Relaxed structures: phosphorene on MoTeS

In the stack, the two sheets are strained by up to about 3% to share a cell.

The stack (Mo20P52S20Te20), relaxed in r2SCAN+rVV10:
112
Lattice="13.4312 0 0 -4.7984 14.5286 0 0 0 22.8272" pbc="T T F"
Te 1.694 0.97 7.001
Te 5.051 0.968 7.001
Te 8.409 0.968 7.001
Te 11.766 0.969 7.001
Te 0.061 3.873 7.002
Te 3.42 3.875 7.002
Te 6.776 3.873 7.001
Te 10.136 3.874 7
Te -1.569 6.782 7
Te 1.789 6.778 7.001
Te 5.146 6.78 7.001
Te 8.504 6.779 7.001
Te 0.157 9.687 7.002
Te 3.515 9.684 7.001
Te 6.872 9.685 7.001
Te 10.231 9.685 7.001
Te -1.474 12.591 7.001
Te 1.884 12.591 7.003
Te 5.241 12.591 7.001
Te 8.6 12.592 7.001
Mo 0.005 0.003 8.888
Mo 3.361 0 8.89
Mo 6.719 -0.001 8.89
Mo 1.733 2.907 8.892
Mo 5.085 2.904 8.892
Mo 8.446 2.906 8.889
Mo 11.802 2.907 8.891
Mo 0.097 5.813 8.889
Mo 3.459 5.81 8.892
Mo 6.815 5.81 8.89
Mo 10.176 5.813 8.889
Mo -1.531 8.718 8.891
Mo 1.824 8.716 8.889
Mo 5.182 8.716 8.891
Mo 8.543 8.718 8.889
Mo -3.162 11.625 8.89
Mo 0.193 11.623 8.893
Mo 3.554 11.621 8.891
Mo 6.908 11.624 8.889
Mo 5.282 14.527 8.891
S 1.693 0.969 10.359
S 5.046 0.964 10.36
S 8.411 0.967 10.35
S 11.771 0.97 10.358
S 0.062 3.88 10.353
S 3.42 3.875 10.365
S 6.773 3.872 10.355
S 10.132 3.879 10.356
S -1.571 6.784 10.364
S 1.786 6.779 10.354
S 5.149 6.778 10.36
S 8.508 6.779 10.353
S -3.199 9.69 10.355
S 0.157 9.687 10.362
S 3.509 9.681 10.358
S 6.872 9.687 10.351
S -1.477 12.595 10.362
S 1.887 12.591 10.356
S 5.24 12.59 10.363
S 8.598 12.596 10.353
P 10.681 1.029 13.749
P 2.959 2.103 13.737
P 5.155 2.154 13.741
P -0.381 3.257 13.749
P 5.323 4.341 13.736
P 7.519 4.385 13.745
P -0.216 5.45 13.735
P 1.98 5.502 13.736
P 7.675 6.575 13.745
P 9.872 6.617 13.741
P 2.143 7.696 13.742
P 4.337 7.743 13.744
P 10.037 8.804 13.748
P -1.2 8.851 13.738
P 4.512 9.93 13.749
P -1.029 11.039 13.735
P 1.167 11.091 13.735
P 6.874 12.158 13.74
P 9.069 12.2 13.746
P 1.327 13.283 13.742
P 3.524 13.331 13.735
P -4.203 14.392 13.736
P -2.007 14.442 13.734
P 8.488 0.992 13.761
P 10.857 3.215 13.751
P 6.704 9.971 13.762
P 11.263 0.422 15.832
P 0.022 0.472 15.826
P 5.726 1.544 15.83
P 7.916 1.593 15.844
P 0.192 2.657 15.834
P 2.384 2.709 15.826
P 8.087 3.778 15.833
P 10.278 3.827 15.833
P 2.555 4.893 15.822
P 4.746 4.946 15.823
P 10.448 6.011 15.827
P -0.792 6.062 15.823
P 4.915 7.13 15.829
P 7.104 7.182 15.833
P -0.62 8.246 15.825
P 1.571 8.298 15.829
P 7.277 9.366 15.846
P 9.467 9.415 15.836
P 1.741 10.484 15.825
P 3.931 10.534 15.831
P -3.793 11.599 15.833
P -1.602 11.65 15.824
P 4.103 12.718 15.821
P 6.294 12.768 15.826
P -1.433 13.834 15.822
P 0.757 13.887 15.829
